Relaxed structures from a DFT study of the aqueous equilibrium [Fe(C2H6O7P2)(OH)(H2O)3] ⇌ [Fe(C2H5O7P2)(OH)(H2O)3]⁻ + H⁺; ligand, in any protonation state: 1-hydroxyethane-1,1-diphosphonate

They can include metastable forms and fragments. Learned potentials proposed many of the starting structures.

A dissolved species (2 C, 1 Fe, 12 H, 11 O and 2 P atoms, charge -1, sextet), relaxed in B3LYP-D4 in a continuum of water:
28
pbc="F F F"
Fe 0.308 0.958 1.335
O 0.677 1.331 -0.544
P 0.09 0.601 -1.796
O 0.633 1.172 -3.074
O -1.44 0.541 -1.674
C 0.662 -1.162 -1.597
C 0.386 -1.972 -2.866
O 2.068 -1.112 -1.312
P -0.191 -1.91 -0.139
O 0.048 -0.969 1.057
O 0.21 -3.325 0.106
O -1.745 -1.85 -0.527
H 0.715 -3.015 -2.732
H -0.684 -1.977 -3.115
H 0.939 -1.535 -3.71
O 0.286 3.101 1.724
O -1.789 1.374 0.819
O 2.017 0.934 2.118
O -0.648 0.742 3.296
H 2.429 -2.012 -1.363
H -1.924 -0.973 -0.97
H -0.608 3.481 1.702
H 0.66 3.359 2.583
H -1.836 1.115 -0.147
H -2.422 0.799 1.278
H 2.484 0.089 2.031
H 0.001 0.808 4.017
H -1.327 1.407 3.499

A dissolved species (2 C, 1 Fe, 10 H, 10 O and 2 P atoms, charge -1, sextet), relaxed in B3LYP-D4 in a continuum of water:
25
pbc="F F F"
Fe -0.172 -1.592 0.016
O 1.487 -0.637 -0.556
P 1.925 0.748 -0.038
O 2.191 0.621 1.545
O 3.14 1.318 -0.681
C 0.444 1.856 -0.186
C 0.662 3.171 0.552
O 0.256 2.151 -1.58
P -1.046 0.913 0.42
O -0.468 -0.119 1.454
O -1.379 -0.012 -0.781
O -2.122 1.817 0.92
H 1.57 3.674 0.185
H 0.768 3.004 1.632
H -0.199 3.834 0.384
O 0.627 -3.001 0.929
O -0.305 -2.466 -1.924
O -2.124 -2.448 0.471
H 1.377 0.281 1.98
H -0.17 1.38 -1.994
H 0.073 -3.627 1.418
H -0.975 -2.047 -2.491
H -0.499 -3.418 -1.944
H -2.227 -3.397 0.289
H -2.834 -2.003 -0.021

A dissolved species (2 C, 1 Fe, 12 H, 11 O and 2 P atoms, charge -1, sextet), relaxed in B3LYP-D4 in a continuum of water:
28
pbc="F F F"
Fe 1.137 0.504 0.86
O -0.789 0.055 1.151
P -1.866 0.433 0.107
O -1.541 1.923 -0.368
O -3.274 0.333 0.589
C -1.628 -0.655 -1.379
C -2.299 -0.024 -2.598
O -2.295 -1.9 -1.092
P 0.175 -1.07 -1.691
O 1.007 0.081 -1.017
O 0.448 -1.134 -3.166
O 0.392 -2.366 -0.904
H -3.353 0.211 -2.381
H -2.265 -0.727 -3.443
H -1.79 0.902 -2.894
O 1.265 0.714 3.01
O 0.843 2.379 0.575
O 3.262 0.765 0.882
O 1.654 -1.554 1.211
H -1.618 -2.5 -0.724
H 0.485 0.369 3.476
H 2.032 0.29 3.43
H -0.629 2.241 -0.051
H 0.83 2.927 1.375
H 3.769 0.106 1.386
H 3.582 1.635 1.174
H 1.181 -2.029 0.449
H 1.284 -1.912 2.033

A dissolved species (2 C, 1 Fe, 12 H, 11 O and 2 P atoms, charge -1, sextet), relaxed in B3LYP-D4 in a continuum of water:
28
pbc="F F F"
Fe -0.464 0.589 1.312
O 0.353 -1.15 0.755
P -0.233 -1.991 -0.403
O 0.244 -3.403 -0.469
O -1.819 -1.946 -0.25
C 0.167 -1.085 -1.969
C 1.52 -1.565 -2.51
O -0.871 -1.386 -2.918
P 0.205 0.772 -1.731
O -0.762 1.084 -0.528
O 1.615 1.192 -1.343
O -0.346 1.331 -3.019
H 2.312 -1.472 -1.754
H 1.443 -2.62 -2.81
H 1.809 -0.97 -3.389
O -1.02 2.598 1.916
O 1.553 1.331 1.238
O 0.007 0.262 3.382
O -2.226 -0.128 1.563
H -1.006 -0.574 -3.441
H -0.808 3.269 1.245
H -0.611 2.914 2.739
H 1.639 2.25 1.536
H 1.726 1.339 0.236
H 0.806 0.703 3.717
H -0.696 0.454 4.024
H -2.122 -1.269 0.446
H -2.415 -0.529 2.425

A dissolved species with 12 outer waters (2 C, 1 Fe, 36 H, 23 O and 2 P atoms, charge -1, sextet), relaxed in B3LYP-D4 in a continuum of water:
64
pbc="F F F"
Fe -0.318 1.201 1.034
O 0.176 1.253 -0.867
P -0.531 0.537 -2.063
O 0.143 0.872 -3.37
O -2.037 0.808 -2.004
C -0.366 -1.283 -1.743
C -0.923 -2.082 -2.928
O 1.023 -1.561 -1.56
P -1.282 -1.691 -0.187
O -0.866 -0.693 0.89
O -1.112 -3.121 0.227
O -2.824 -1.434 -0.551
H -0.877 -3.161 -2.715
H -1.965 -1.815 -3.144
H -0.316 -1.875 -3.82
O -0.082 3.27 1.312
O -2.298 1.888 0.413
O 1.353 0.84 1.875
O -1.319 1.09 2.988
H 1.159 -2.535 -1.419
H -2.905 -0.594 -1.065
H -0.894 3.741 1.067
H 0.156 3.572 2.243
H -2.367 1.591 -0.534
H -2.991 1.379 0.898
H 1.949 0.3 1.3
H -0.794 0.453 3.539
H -1.32 1.933 3.47
O 2.918 1.898 -1.174
H 3.023 1.65 -2.121
H 1.954 1.791 -1.028
O -3.694 0.385 -4.103
H -3.117 0.563 -3.317
H -4.263 1.165 -4.179
O 2.881 -3.213 1.318
H 3.036 -2.296 1.021
H 2.053 -3.172 1.857
O -1.343 0.521 -5.687
H -0.757 0.643 -4.905
H -2.232 0.463 -5.278
O 0.476 -0.708 3.878
H 0.985 -0.193 3.192
H 0.979 -0.63 4.703
O 1.308 -4.156 -0.801
H 1.942 -3.923 -0.082
H 0.428 -4.031 -0.387
O 0.641 4.01 3.735
H 0.001 3.749 4.416
H 1.413 3.395 3.85
O -3.845 0.195 1.944
H -3.653 -0.562 1.364
H -3.051 0.281 2.508
O 2.802 0.979 -3.801
H 1.817 0.925 -3.686
H 2.937 1.636 -4.5
O 0.455 -3.225 2.626
H 0.388 -2.356 3.08
H -0.143 -3.166 1.85
O 2.705 2.278 3.663
H 2.24 1.706 2.987
H 2.837 1.704 4.433
O 2.926 -0.572 0.115
H 3.188 0.273 -0.315
H 2.19 -0.891 -0.461

A dissolved species with 12 outer waters (2 C, 1 Fe, 36 H, 23 O and 2 P atoms, charge -1, sextet), relaxed in B3LYP-D4 in a continuum of water:
64
pbc="F F F"
Fe 0.093 0.415 1.203
O 0.639 0.934 -0.601
P -0.006 0.604 -1.982
O 0.86 1.124 -3.102
O -1.469 1.061 -1.97
C -0.084 -1.25 -2.087
C -0.571 -1.673 -3.479
O 1.227 -1.76 -1.828
P -1.225 -1.862 -0.77
O -0.77 -1.265 0.559
O -1.342 -3.357 -0.755
O -2.65 -1.239 -1.17
H -0.68 -2.766 -3.529
H -1.539 -1.217 -3.724
H 0.165 -1.359 -4.232
O 0.66 2.288 1.992
O -1.808 1.454 0.755
O 1.752 -0.351 1.783
O -0.828 -0.047 3.065
H 1.226 -2.746 -1.915
H -2.51 -0.308 -1.497
H -0.082 2.86 2.318
H 1.322 2.188 2.711
H -1.825 1.51 -0.231
H -2.587 0.883 0.992
H 2.395 -0.46 1.042
H -0.54 0.529 3.827
H -0.51 -0.949 3.301
O -1.628 3.631 2.437
H -2.094 3.435 3.265
H -1.928 2.938 1.806
O 0.908 -4.493 -1.885
H 0.046 -4.285 -1.455
H 1.432 -4.925 -1.193
O 3.39 -0.727 -0.461
H 3.53 0.085 -1
H 2.622 -1.146 -0.911
O 3.49 1.497 -2.211
H 2.611 1.316 -2.619
H 3.284 2.227 -1.593
O 2.476 1.245 3.776
H 2.379 0.555 3.059
H 3.418 1.458 3.847
O -0.375 1.528 -5.549
H 0.126 1.38 -4.714
H -1.305 1.536 -5.24
O 0.694 -2.382 3.201
H 1.2 -2.607 3.996
H 1.26 -1.745 2.688
O 0.11 1.346 5.167
H -0.179 2.27 5.207
H 1.037 1.383 4.836
O -0.24 -4.515 1.602
H 0.092 -3.765 2.141
H -0.634 -4.1 0.807
O -3.869 -0.228 1.232
H -3.682 -0.744 0.423
H -4.752 0.148 1.091
O -2.892 1.452 -4.24
H -2.397 1.34 -3.389
H -3.317 2.32 -4.173
O 2.111 3.305 -0.525
H 1.523 2.517 -0.514
H 2.239 3.507 0.414
